Relaxed structures from a DFT study of Y on Al's site near the interface of amorphous Al2O3 on amorphous In3GaZn2O8

They can include metastable forms and reference structures, such as a clean host or a free molecule. Learned potentials proposed many of the starting structures, and made any amorphous part.

A periodic cell (Al51Ga10In30O158YZn20, charge -1, net moment 1 μB), relaxed in r2SCAN:
270
Lattice="11 0 0 0 11 0 0 0 26.1985" pbc="T T T"
O 7.54 9.481 0.235
O 0.328 10.065 0.198
In 8.217 3.53 0.413
O 5.528 7.165 0.62
In 2.543 3.736 0.652
Zn 3.604 0.329 0.776
Zn 6.968 0.254 0.821
O 9.214 5.192 1.001
Ga 5.717 5.273 1.05
In 3.448 7.449 1.104
In 9.393 9.104 1.081
O 5.961 3.188 1.152
O 1.296 7.728 1.155
O 3.84 5.215 1.41
In 0.086 6.011 1.437
Zn 0.035 2.398 1.638
O 9.165 2.239 1.701
O 3.265 9.664 1.728
O 3.282 2.029 1.902
Zn 1.329 9.718 1.957
O 1.023 3.964 2.269
O 5.849 0.112 2.409
O 9.436 7.487 2.403
O 8.846 10.531 2.549
O 0.85 0.767 2.563
O 6.516 5.624 2.749
Zn 8.449 5.729 2.72
In 5.317 2.114 2.8
O 3.923 7.25 3.157
Zn 4.123 5.191 3.417
Ga 10.304 0.07 3.536
Ga 2.331 1.519 3.458
Zn 8.864 2.732 3.529
O 0.558 6.49 3.612
O 0.231 9.42 3.62
In 4.278 9.441 3.564
O 7.156 1.969 3.925
O 9.436 4.508 4.013
Ga 10.186 7.719 4.115
In 7.256 10.692 4.131
O 4.704 3.529 4.21
O 6.155 8.91 4.185
O 3.57 0.373 4.25
In 0.639 4.412 4.331
Zn 2.303 7.108 4.293
O 10.051 1.52 4.592
In 6.405 6.877 4.581
O 2.638 5.276 4.813
O 1.781 2.562 4.87
O 8.534 7.12 5.003
O 2.951 8.705 5.202
Zn 1.176 9.462 5.356
O 8.885 10.159 5.509
In 6.333 2.867 5.629
O 6.845 4.984 5.684
O 10.852 8.074 5.89
Zn 4.311 0.485 6.035
O 6.355 0.479 5.966
In 8.951 4.997 6.067
In 3.186 3.875 6.158
O 0.099 4.801 6.337
O 5.127 6.912 6.267
In 9.155 1.036 6.452
Zn 1.227 1.531 6.481
O 4.539 2.354 6.609
O 8.165 2.948 6.744
In 8.88 8.414 6.825
O 1.306 10.611 6.841
Zn 0.381 6.547 7.079
In 3.867 8.263 7.119
Zn 5.856 5.476 7.321
O 10.682 1.78 7.545
O 9.364 6.438 7.648
O 4.29 10.31 7.616
O 2.139 2.832 7.685
O 1.769 7.747 7.879
O 7.133 8.736 7.914
In 6.41 10.758 7.995
O 4.176 4.688 8.081
Ga 0.947 9.473 8.21
O 8.337 0.539 8.348
In 3.999 2.526 8.691
In 7.769 2.764 8.848
O 10.178 9.192 8.783
O 5.936 1.691 8.931
O 6.843 4.806 8.901
In 0.41 3.034 8.977
O 4.322 8.039 9.231
Zn 8.65 5.587 9.252
O 9.511 3.843 9.588
Zn 2.297 7.478 9.813
In 6.519 8.137 9.823
O 1.783 9.674 9.854
In 3.922 10.128 9.887
O 3.185 1.101 9.995
In 9.261 0.038 10.126
In 4.843 5.165 10.053
O 6.055 10.17 10.201
O 8.507 7.247 10.332
Ga 10.178 8.065 10.322
O 10.788 1.414 10.424
O 1.765 3.71 10.397
O 0.537 6.904 10.628
Zn 1.42 0.445 10.671
O 4.627 3.219 10.735
O 7.976 1.661 10.844
Zn 5.988 1.629 10.948
O 3.201 6.266 11.06
O 6.004 6.506 11.119
Ga 2.97 2.713 11.528
O 9.883 9.506 11.532
In 9.445 2.891 11.665
In 1.41 5.295 11.847
Zn 7.902 6.432 12.031
O 3.725 9.479 11.999
O 7.987 4.506 12.131
O 2.085 1.257 12.329
In 4.464 7.434 12.307
O 10.77 4.138 12.55
O 5.246 1.1 12.645
O 6.248 8.464 12.744
O 2.832 4.036 12.819
Zn 5.569 10.242 12.751
O 10.065 1.46 13.335
Ga 9.929 8.907 13.298
O 8.721 7.496 13.488
Ga 0.871 1.438 13.652
In 2.471 9.471 13.655
O 0.637 8.356 13.755
O 3.399 7.546 14.039
Y 7.519 4.169 14.133
Ga 5.768 1.836 14.221
O 1.028 5.636 14.164
O 5.42 3.666 14.28
Al 0.021 4.236 14.272
O 7.601 2.05 14.379
Zn 3.649 4.361 14.435
In 7.125 8.409 14.628
O 1.314 10.934 14.608
O 6.301 10.363 14.716
O 0.993 2.873 14.792
O 9.403 9.87 14.824
Al 0.782 7.106 15.005
In 9.17 0.997 15.213
O 9.558 4.506 15.282
O 7.281 5.912 15.479
O 3.076 9.405 15.751
O 4.028 5.777 15.917
O 10.233 7.281 15.91
Al 3.636 7.659 15.882
O 5.212 1.488 16.002
O 5.571 7.721 16.022
Al 8.962 6.057 16.095
Al 6.165 0.013 16.324
O 3.006 3.54 16.332
O 1.925 6.946 16.31
Al 9.763 8.975 16.346
Al 1.829 10.529 16.296
Al 5.725 5.909 16.469
Al 1.239 2.645 16.569
O 10.396 2.061 16.705
Al 2.375 5.229 16.724
O 8.089 8.432 16.683
O 7.852 0.347 16.828
O 2.086 1.146 16.897
Al 4.554 2.867 16.953
O 0.276 9.754 16.965
O 0.66 4.343 17.065
O 5.744 4.197 17.21
Al 9.777 3.636 17.315
Al 6.527 8.291 17.548
O 5.502 9.855 17.472
O 8.875 5.219 17.655
O 8.029 2.913 17.771
O 3.845 7.766 17.918
O 6.565 6.431 18.045
Al 7.245 4.472 18.149
Al 7.912 1.261 18.335
O 2.578 10.274 18.254
Al 4.069 9.418 18.381
O 4.201 2.085 18.48
O 2.541 5.324 18.482
Al 2.549 1.159 18.726
Al 0.815 9.652 18.701
O 1.421 2.596 18.791
Al 2.676 6.989 18.974
Al 1.079 4.401 19.08
O 6.466 0.665 19.182
O 10.188 3.524 19.152
O 1.3 8.036 19.198
O 6.822 8.583 19.297
O 10.119 9.128 19.29
O 9.304 0.927 19.379
Al 10.863 1.887 19.523
O 0.024 5.796 19.454
O 0.759 0.241 19.572
Al 7.183 6.85 19.743
O 7.462 4.754 19.903
Al 9.411 5.065 19.922
Al 10.63 7.474 19.93
Al 5.063 1.596 19.983
O 8.895 6.837 20.064
O 4.508 9.401 20.169
Al 6.354 10.049 20.304
Al 9.445 10.396 20.276
O 3.329 0.928 20.415
O 3.396 6.823 20.576
O 1.802 4.343 20.908
O 5.899 6.433 20.912
O 5.884 2.874 20.991
O 7.941 10.264 21.093
O 0.407 1.941 21.271
Al 6.106 4.672 21.337
Al 4.792 7.81 21.325
O 5.54 0.409 21.395
Al 0.919 0.229 21.473
Al 3.763 10.528 21.493
O 9.812 4.659 21.614
O 0.111 7.468 21.642
O 2.047 9.862 21.553
Al 2.906 5.527 21.654
O 10.38 10.438 21.751
O 6.132 8.827 22
Al 1.333 3.128 22.096
O 4.324 4.603 22.214
Al 6.483 1.712 22.319
Al 1.666 8.187 22.401
Al 0.069 5.782 22.52
O 3.581 8.304 22.605
O 8.144 2.314 22.694
Al 7.52 9.61 22.675
O 7.15 4.876 22.841
O 1.844 6.328 22.813
O 2.726 2.44 23.008
Al 8.796 4.13 22.975
O 0.593 4.07 23.343
O 3.949 10.942 23.302
O 0.985 0.452 23.437
Al 10.409 10.017 23.443
Al 4.107 3.424 23.52
O 8.938 8.918 23.48
O 6.987 0.108 23.578
O 5.554 2.415 23.693
O 9.754 5.899 23.752
Al 2.619 0.887 23.89
O 0.71 8.834 23.866
O 4.949 6.44 24.083
Al 6.499 5.772 24.244
Al 4.092 7.911 24.228
Al 8.525 1.54 24.271
Al 9.189 7.39 24.42
Al 5.375 10.806 24.36
O 9.799 0.339 24.575
O 9.309 3.371 24.605
O 7.496 7.127 24.847
O 5.329 9.104 24.834
Al 0.037 3.851 24.979
O 3.966 3.394 25.299
Al 0.504 0.609 25.37
O 2.761 8.038 25.35
O 2.322 0.623 25.565
Al 5.646 2.587 25.598
O 6.545 4.611 25.578
Al 0.97 8.407 25.628
O 7.429 1.795 25.655
O 5.154 0.773 25.829
O 10.217 7.771 25.789
Al 6.499 8.223 25.842
O 0.427 2.331 25.866
O 0.987 4.958 25.97

A periodic cell (Al51Ga10In30O158YZn20), relaxed in r2SCAN:
270
Lattice="11 0 0 0 11 0 0 0 26.1985" pbc="T T T"
O 0.311 10.061 0.213
O 7.533 9.471 0.256
In 8.211 3.514 0.42
O 5.518 7.157 0.628
In 2.531 3.733 0.671
Zn 6.958 0.242 0.837
Zn 3.588 0.325 0.79
O 9.213 5.174 1.008
Ga 5.711 5.268 1.062
In 3.441 7.442 1.109
In 9.387 9.1 1.099
O 5.959 3.187 1.173
O 1.294 7.726 1.164
O 3.835 5.21 1.422
In 0.078 6.014 1.445
O 9.157 2.225 1.708
Zn 0.026 2.384 1.659
O 3.263 9.66 1.739
O 3.285 2.026 1.911
Zn 1.327 9.718 1.959
O 1.02 3.947 2.283
O 5.847 0.1 2.428
O 9.44 7.472 2.409
O 0.851 0.753 2.576
O 8.845 10.527 2.559
Zn 8.45 5.714 2.724
In 5.312 2.105 2.816
O 6.518 5.629 2.758
O 3.936 7.248 3.157
Zn 4.131 5.194 3.424
Ga 2.333 1.512 3.459
Zn 8.867 2.736 3.53
Ga 10.3 0.053 3.558
O 0.572 6.483 3.613
O 0.231 9.407 3.615
In 4.298 9.444 3.556
O 7.16 1.97 3.921
O 9.445 4.507 4.019
Ga 10.196 7.707 4.117
In 7.267 10.688 4.135
O 3.592 0.384 4.247
O 4.715 3.535 4.219
O 6.164 8.906 4.197
In 0.653 4.408 4.336
Zn 2.317 7.105 4.29
O 10.063 1.528 4.583
In 6.425 6.878 4.588
O 2.65 5.277 4.823
O 1.795 2.562 4.863
O 8.547 7.123 5.007
O 2.972 8.71 5.184
Zn 1.193 9.449 5.338
O 8.922 10.163 5.486
In 6.355 2.871 5.626
O 6.868 4.985 5.683
O 10.873 8.065 5.882
Zn 4.328 0.497 6.032
O 6.377 0.475 5.955
In 8.972 4.995 6.074
In 3.212 3.867 6.151
O 0.12 4.797 6.336
O 5.127 6.893 6.25
In 9.18 1.038 6.442
Zn 1.245 1.525 6.466
O 4.572 2.359 6.61
O 8.186 2.943 6.73
In 8.916 8.415 6.827
O 1.335 10.61 6.807
Zn 0.408 6.543 7.078
In 3.9 8.275 7.095
Zn 5.866 5.468 7.316
O 10.706 1.771 7.537
O 9.392 6.433 7.639
O 4.31 10.315 7.594
O 2.169 2.808 7.655
O 1.815 7.75 7.831
O 7.147 8.716 7.875
In 6.43 10.746 7.976
O 4.203 4.685 8.089
Ga 0.992 9.469 8.175
O 8.36 0.516 8.316
In 4.012 2.535 8.698
O 10.219 9.184 8.719
In 7.783 2.756 8.832
O 5.956 1.682 8.908
O 6.876 4.796 8.878
In 0.448 3.014 8.977
O 4.355 8.057 9.196
Zn 8.687 5.572 9.251
O 9.536 3.821 9.543
Zn 2.365 7.506 9.776
In 6.554 8.128 9.802
O 1.831 9.665 9.815
In 3.979 10.126 9.898
O 3.231 1.087 9.999
In 9.312 0.048 10.076
In 4.901 5.13 10.068
O 6.116 10.162 10.145
O 1.914 3.686 10.289
O 8.544 7.256 10.278
Ga 10.217 8.064 10.273
O 10.841 1.403 10.39
O 0.583 6.894 10.508
Zn 1.456 0.418 10.652
O 4.688 3.187 10.742
O 8.005 1.639 10.799
Zn 6.018 1.571 10.931
O 3.272 6.287 11.031
O 6.041 6.51 11.075
O 9.937 9.536 11.443
Ga 3.016 2.668 11.52
In 9.425 2.889 11.651
In 1.501 5.293 11.708
Zn 7.954 6.455 12.008
O 3.794 9.492 11.98
O 8.057 4.522 12.089
O 2.104 1.212 12.324
O 10.952 4.011 12.33
In 4.5 7.442 12.326
O 5.317 1.045 12.639
O 6.296 8.405 12.741
O 2.845 4.006 12.782
Zn 5.68 10.199 12.846
Ga 9.974 8.968 13.232
O 10.038 1.424 13.288
O 8.819 7.553 13.362
Ga 0.844 1.43 13.613
O 0.711 8.457 13.626
In 2.542 9.603 13.634
Al 0.142 4.246 14.031
O 1.089 5.704 13.952
O 3.38 7.633 14.031
Y 7.589 4.277 14.137
Ga 5.776 1.901 14.184
O 5.426 3.686 14.198
O 7.595 2.106 14.432
Zn 3.691 4.414 14.373
In 7.186 8.168 14.645
O 1.315 10.977 14.619
O 0.982 2.877 14.73
O 6.404 10.24 14.71
Al 0.94 7.183 14.818
O 9.501 9.858 14.808
O 9.675 4.594 14.909
O 6.949 6.033 15.105
In 9.099 0.928 15.154
O 3.994 5.796 15.847
O 3.089 9.491 15.759
O 5.157 1.461 15.942
O 10.406 7.225 15.882
Al 3.645 7.736 15.878
O 5.509 7.779 16.102
O 1.958 7.007 16.233
Al 6.134 10.977 16.25
Al 10.087 5.545 16.323
Al 5.7 5.939 16.346
Al 9.799 8.883 16.297
Al 1.79 10.57 16.31
O 2.938 3.562 16.36
Al 1.138 2.747 16.512
O 10.293 2.135 16.687
Al 2.4 5.297 16.676
O 8.11 8.514 16.683
O 7.788 0.371 16.825
O 0.613 4.606 16.799
O 1.921 1.206 16.943
Al 4.507 2.851 16.915
O 0.264 9.738 16.981
O 5.69 4.212 17.113
O 8.855 4.936 17.445
Al 6.557 8.323 17.524
O 5.498 9.889 17.478
Al 9.375 3.241 17.64
O 3.811 7.801 17.945
O 7.713 2.79 17.999
O 6.624 6.381 17.979
Al 7.133 4.523 18.109
O 2.556 10.307 18.26
Al 7.762 1.098 18.411
Al 4.064 9.456 18.371
O 4.151 2.086 18.473
O 2.521 5.356 18.461
Al 2.47 1.193 18.724
Al 0.796 9.644 18.709
O 1.307 2.701 18.796
Al 2.684 7.014 18.995
Al 1.206 4.444 19.245
O 1.264 7.997 19.187
O 6.351 0.551 19.262
O 9.97 3.405 19.294
O 6.784 8.547 19.302
O 10.127 9.101 19.346
O 9.253 0.854 19.368
O 10.973 5.697 19.43
O 0.749 0.27 19.581
Al 10.811 1.862 19.606
Al 7.164 6.817 19.709
O 7.432 4.777 19.883
Al 10.622 7.429 19.928
Al 4.998 1.582 20
Al 9.361 5.009 20.011
O 8.892 6.793 20.025
O 4.47 9.398 20.19
Al 9.409 10.348 20.306
O 3.272 0.947 20.435
Al 6.301 9.996 20.355
O 3.363 6.806 20.608
O 5.87 6.424 20.896
O 5.854 2.868 20.989
O 1.833 4.348 20.98
O 7.904 10.239 21.12
O 0.405 1.944 21.316
Al 6.082 4.669 21.342
Al 4.768 7.805 21.326
Al 0.907 0.221 21.5
O 5.479 0.408 21.459
Al 3.73 10.534 21.514
O 0.118 7.405 21.638
O 2.018 9.846 21.56
O 9.797 4.652 21.684
Al 2.92 5.552 21.748
O 10.356 10.447 21.77
O 6.107 8.814 22.012
Al 1.336 3.113 22.158
Al 6.444 1.712 22.322
O 4.323 4.595 22.257
Al 1.65 8.176 22.42
Al 0.061 5.772 22.594
O 3.561 8.29 22.615
O 8.113 2.296 22.708
Al 7.497 9.589 22.706
O 7.132 4.87 22.847
O 1.834 6.33 22.888
O 2.725 2.425 23.047
Al 8.757 4.088 23.009
O 3.91 10.91 23.341
O 0.596 4.068 23.384
O 0.969 0.442 23.459
O 8.925 8.902 23.494
Al 10.389 10.01 23.462
O 6.987 0.093 23.613
Al 4.104 3.411 23.557
O 5.543 2.397 23.719
O 9.76 5.894 23.818
Al 2.599 0.873 23.929
O 0.685 8.82 23.874
O 4.934 6.441 24.093
Al 4.082 7.916 24.239
Al 8.469 1.484 24.278
Al 6.482 5.767 24.256
Al 5.356 10.804 24.376
Al 9.176 7.385 24.455
O 9.777 0.324 24.594
O 9.285 3.356 24.621
O 5.328 9.1 24.842
O 7.48 7.12 24.86
Al 0.006 3.856 25.012
O 3.96 3.385 25.33
Al 0.474 0.61 25.394
O 2.754 8.055 25.363
O 2.291 0.627 25.6
Al 5.635 2.577 25.627
O 6.535 4.603 25.588
Al 0.961 8.406 25.64
O 7.408 1.778 25.68
O 5.136 0.764 25.85
O 10.207 7.772 25.817
O 0.402 2.333 25.887
Al 6.489 8.218 25.857
O 0.98 4.957 25.993

A periodic cell (Al51Ga10In30O158YZn20), relaxed in r2SCAN:
270
Lattice="11 0 0 0 11 0 0 0 26.1985" pbc="T T T"
O 0.324 10.056 0.22
O 7.537 9.469 0.256
In 8.235 3.514 0.408
O 5.54 7.155 0.648
In 2.544 3.731 0.656
Zn 6.943 0.236 0.823
Zn 3.598 0.32 0.78
O 9.214 5.176 1.031
Ga 5.724 5.262 1.063
In 3.458 7.438 1.112
In 9.392 9.099 1.086
O 5.963 3.183 1.169
O 1.306 7.72 1.175
O 3.845 5.205 1.425
In 0.081 6.015 1.435
Zn 0.041 2.401 1.639
O 9.173 2.228 1.714
O 3.268 9.658 1.745
O 3.289 2.021 1.916
Zn 1.332 9.706 1.964
O 1.032 3.957 2.286
O 5.849 0.097 2.436
O 9.435 7.483 2.415
O 0.855 0.767 2.572
O 8.848 10.515 2.571
Zn 8.448 5.721 2.736
In 5.322 2.106 2.807
O 6.514 5.615 2.775
O 3.934 7.242 3.171
Zn 4.119 5.174 3.423
Ga 10.314 0.073 3.528
Ga 2.335 1.518 3.466
Zn 8.867 2.724 3.534
O 0.558 6.488 3.626
O 0.234 9.419 3.632
In 4.285 9.439 3.569
O 7.159 1.962 3.936
O 9.437 4.497 4.031
Ga 10.184 7.718 4.123
In 7.263 10.683 4.142
O 4.701 3.514 4.225
O 6.149 8.907 4.223
O 3.561 0.363 4.267
In 0.64 4.411 4.337
Zn 2.305 7.1 4.287
O 10.047 1.504 4.606
In 6.4 6.87 4.588
O 2.641 5.27 4.828
O 1.778 2.555 4.88
O 8.53 7.11 5.012
O 2.949 8.695 5.208
Zn 1.177 9.455 5.363
O 8.869 10.147 5.538
In 6.335 2.857 5.636
O 6.846 4.973 5.694
O 10.844 8.073 5.9
Zn 4.313 0.481 6.04
O 6.358 0.479 5.976
In 8.951 4.988 6.077
In 3.184 3.859 6.16
O 0.1 4.799 6.344
O 5.124 6.895 6.272
In 9.154 1.025 6.464
Zn 1.217 1.528 6.488
O 4.541 2.347 6.622
O 8.162 2.937 6.756
In 8.874 8.4 6.833
O 1.299 10.608 6.845
Zn 0.379 6.544 7.079
In 3.869 8.254 7.113
Zn 5.851 5.458 7.326
O 10.676 1.78 7.557
O 4.295 10.295 7.607
O 2.137 2.824 7.69
O 9.36 6.428 7.658
O 1.768 7.745 7.874
O 7.128 8.719 7.917
In 6.41 10.745 7.997
O 4.173 4.681 8.087
Ga 0.946 9.47 8.212
O 8.337 0.521 8.355
In 3.995 2.516 8.7
O 10.176 9.188 8.781
O 5.938 1.683 8.937
In 7.767 2.756 8.857
O 6.839 4.798 8.905
In 0.412 3.024 8.994
O 4.324 8.029 9.218
Zn 8.648 5.574 9.265
O 9.507 3.829 9.591
Zn 2.285 7.483 9.811
In 6.513 8.124 9.824
O 1.781 9.659 9.855
In 3.927 10.108 9.888
O 3.196 1.069 9.973
In 9.277 0.038 10.122
In 4.826 5.157 10.059
O 6.059 10.155 10.185
O 8.495 7.244 10.327
Ga 10.164 8.064 10.322
O 10.804 1.4 10.424
O 1.775 3.723 10.392
O 0.52 6.901 10.612
Zn 1.445 0.446 10.675
O 4.619 3.209 10.734
O 7.979 1.645 10.841
Zn 5.983 1.599 10.948
O 3.192 6.276 11.049
O 5.993 6.5 11.106
O 9.864 9.509 11.519
Ga 2.966 2.748 11.55
In 9.432 2.875 11.682
In 1.398 5.313 11.853
Zn 7.903 6.437 12.038
O 3.726 9.47 11.996
O 7.991 4.512 12.127
O 2.095 1.284 12.324
In 4.458 7.422 12.313
O 10.788 4.1 12.527
O 5.253 1.081 12.642
O 6.243 8.445 12.749
O 2.847 4.083 12.819
Zn 5.562 10.224 12.784
O 10.07 1.443 13.329
Ga 9.925 8.927 13.298
O 8.722 7.513 13.471
Ga 0.875 1.444 13.652
O 0.634 8.372 13.74
In 2.476 9.467 13.662
O 3.395 7.538 14.04
Y 7.508 4.173 14.132
O 0.984 5.664 14.103
Ga 5.771 1.831 14.217
O 5.413 3.657 14.26
Al 0.015 4.239 14.252
O 7.605 2.05 14.358
Zn 3.651 4.363 14.453
In 7.124 8.391 14.64
O 1.333 10.944 14.603
O 6.298 10.35 14.72
O 0.999 2.887 14.781
O 9.405 9.879 14.825
Al 0.771 7.112 14.989
In 9.165 1.002 15.215
O 9.553 4.514 15.247
O 7.282 5.931 15.466
O 3.069 9.397 15.751
O 4.031 5.776 15.927
O 10.224 7.286 15.897
Al 3.631 7.652 15.891
O 5.214 1.485 15.996
O 5.566 7.722 16.031
Al 8.969 6.046 16.083
Al 6.161 0.006 16.328
O 3.009 3.54 16.332
O 1.916 6.926 16.288
Al 9.76 8.979 16.349
Al 1.831 10.531 16.301
Al 5.73 5.912 16.476
Al 1.236 2.647 16.56
O 10.395 2.065 16.692
Al 2.374 5.225 16.738
O 8.084 8.446 16.685
O 7.847 0.352 16.827
O 2.084 1.15 16.899
Al 4.56 2.864 16.953
O 0.277 9.754 16.964
O 0.658 4.338 17.067
O 5.758 4.194 17.197
Al 9.779 3.625 17.338
O 5.498 9.854 17.48
O 8.876 5.208 17.64
Al 6.528 8.294 17.557
O 8.034 2.905 17.784
O 3.832 7.764 17.92
O 6.569 6.428 18.049
Al 7.251 4.467 18.153
Al 7.912 1.252 18.343
O 2.577 10.275 18.252
Al 4.067 9.415 18.391
O 4.206 2.085 18.48
O 2.539 5.322 18.492
Al 2.552 1.161 18.727
Al 0.813 9.647 18.703
O 1.42 2.591 18.805
Al 2.676 6.985 18.991
Al 1.083 4.394 19.097
O 6.468 0.659 19.193
O 10.188 3.517 19.166
O 1.3 8.033 19.205
O 6.821 8.579 19.307
O 10.119 9.12 19.292
O 9.307 0.918 19.384
Al 10.866 1.879 19.54
O 0.024 5.787 19.468
O 0.76 0.231 19.583
Al 7.186 6.845 19.75
O 7.465 4.751 19.908
Al 9.412 5.059 19.945
Al 10.632 7.469 19.939
Al 5.065 1.594 19.985
O 8.898 6.83 20.075
O 4.509 9.397 20.179
Al 6.357 10.046 20.314
Al 9.447 10.387 20.283
O 3.338 0.923 20.414
O 3.4 6.816 20.588
O 1.809 4.335 20.92
O 5.904 6.43 20.923
O 5.883 2.875 20.997
O 7.944 10.257 21.105
O 0.409 1.931 21.286
Al 6.108 4.67 21.347
Al 4.794 7.807 21.334
O 5.544 0.408 21.408
Al 0.919 0.217 21.481
Al 3.768 10.53 21.5
O 9.812 4.649 21.634
O 2.055 9.86 21.572
Al 2.91 5.521 21.669
O 0.116 7.46 21.653
O 10.381 10.424 21.76
O 6.131 8.825 22.016
Al 1.34 3.118 22.106
O 4.328 4.6 22.234
Al 6.479 1.716 22.32
Al 1.671 8.177 22.413
Al 0.074 5.774 22.534
O 3.584 8.288 22.62
O 8.143 2.301 22.706
Al 7.527 9.598 22.684
O 1.847 6.32 22.828
O 7.153 4.865 22.854
O 2.731 2.424 23.02
Al 8.795 4.107 22.987
O 3.954 10.932 23.315
O 0.604 4.06 23.353
O 0.979 0.439 23.455
Al 4.108 3.414 23.532
O 8.943 8.906 23.495
Al 10.414 10.006 23.453
O 7.004 0.098 23.602
O 5.556 2.405 23.708
O 9.771 5.889 23.776
Al 2.617 0.87 23.899
O 0.713 8.822 23.883
O 4.956 6.431 24.122
Al 4.096 7.902 24.24
Al 8.499 1.493 24.274
Al 6.507 5.76 24.258
Al 9.198 7.379 24.434
Al 5.38 10.796 24.369
O 9.796 0.321 24.593
O 9.31 3.36 24.619
O 7.505 7.113 24.866
O 5.332 9.095 24.852
Al 0.038 3.845 24.983
O 3.969 3.383 25.315
Al 0.5 0.601 25.378
O 2.767 8.032 25.369
O 2.319 0.607 25.576
Al 5.649 2.581 25.611
O 6.555 4.599 25.596
Al 0.976 8.398 25.64
O 7.426 1.782 25.673
O 5.157 0.76 25.847
O 10.224 7.755 25.812
O 0.436 2.327 25.877
Al 6.502 8.208 25.852
O 0.986 4.949 25.986
